Relaxed structures: Fm-3m NbN(100) on C2/m Lu2Si2O7(110)

8 cells of NbN(100) on 3 of Lu2Si2O7(110), with [01-3] along [1-12]; the film is strained by +2.3% and −3.0% in the plane and +0.4% along its normal. The learned potential PET-MAD placed the film on the substrate, for up to three pairs of terminations. DFT then relaxed up to 6 Å on each side of the interface, with the rest of the substrate held and the rest of the film rigid, and the same atoms of each slab alone.

The strained slab of Fm-3m NbN(100) alone (48 N and 48 Nb atoms), relaxed in r2SCAN+rVV10:
96
Lattice="3.995 5.4596 0 -10.1031 5.4596 0 0 0 25.6" pbc="T T F"
N 2.162 5.444 7.033
N -3.417 2.733 7.132
N -4.871 5.434 7.132
N -2.073 6.787 7.121
N -6.38 8.148 7.13
N -3.717 9.567 7.103
N 0.911 1.354 7.195
N -0.584 4.056 7.174
Nb -1.281 2.028 7.45
Nb -5.587 3.409 7.435
Nb -2.727 4.764 7.448
Nb -7 6.114 7.442
Nb 0.097 6.098 7.43
Nb -4.204 7.479 7.441
Nb -5.886 10.225 7.425
Nb 1.596 3.399 7.45
Nb 0.988 1.391 9.425
Nb -3.256 2.731 9.406
Nb -0.819 4.101 9.421
Nb 2.135 5.444 9.384
Nb -5.023 5.463 9.396
Nb -2.267 6.878 9.406
Nb -6.612 8.208 9.405
Nb -3.596 9.486 9.399
N -5.42 3.366 9.549
N -0.044 6.145 9.515
N -4.434 7.518 9.55
N -5.781 10.218 9.513
N -1.145 1.988 9.574
N 1.358 3.479 9.565
N -2.907 4.842 9.568
N -7.086 6.108 9.581
N -3.323 2.693 11.646
N -0.59 4.066 11.65
N -4.861 5.421 11.638
N 2.187 5.424 11.622
N -2.105 6.798 11.642
N -6.407 8.166 11.644
N -3.625 9.518 11.636
N -9.131 6.784 11.656
Nb 1.566 3.379 11.834
Nb -2.705 4.742 11.84
Nb 0.078 6.104 11.841
Nb -4.239 7.467 11.836
Nb -5.735 10.2 11.845
Nb -1.148 1.99 11.856
Nb -5.441 3.366 11.854
Nb -6.959 6.091 11.866
Nb 0.582 1.473 13.92
N -1.562 2.156 13.92
Nb -3.706 2.838 13.92
N -5.85 3.521 13.92
N 1.199 3.521 13.92
Nb -0.945 4.203 13.92
N -3.089 4.885 13.92
Nb -5.233 5.568 13.92
Nb 1.816 5.568 13.92
N -7.377 6.25 13.92
N -0.328 6.25 13.92
Nb -2.472 6.933 13.92
N -4.616 7.615 13.92
Nb -6.76 8.298 13.92
Nb -3.999 9.663 13.92
N -6.143 10.345 13.92
N 0.587 1.469 16.086
N -3.702 2.834 16.086
N -0.94 4.199 16.086
N -5.229 5.564 16.086
N 1.821 5.564 16.086
N -2.467 6.929 16.086
N -6.756 8.293 16.086
N -3.994 9.658 16.086
Nb -1.556 2.152 16.285
Nb -5.844 3.517 16.285
Nb 1.205 3.517 16.285
Nb -3.083 4.882 16.285
Nb -7.371 6.247 16.285
Nb -0.322 6.247 16.285
Nb -4.61 7.612 16.285
Nb -6.137 10.342 16.285
Nb 0.594 1.473 18.204
Nb -3.694 2.838 18.204
Nb -0.933 4.203 18.204
Nb -5.221 5.568 18.204
Nb 1.828 5.568 18.204
Nb -2.46 6.933 18.204
Nb -6.748 8.297 18.204
Nb -3.987 9.662 18.204
N -1.55 2.155 18.486
N -5.838 3.52 18.486
N 1.211 3.52 18.486
N -3.077 4.885 18.486
N -7.365 6.25 18.486
N -0.316 6.25 18.486
N -4.604 7.615 18.486
N -6.131 10.345 18.486
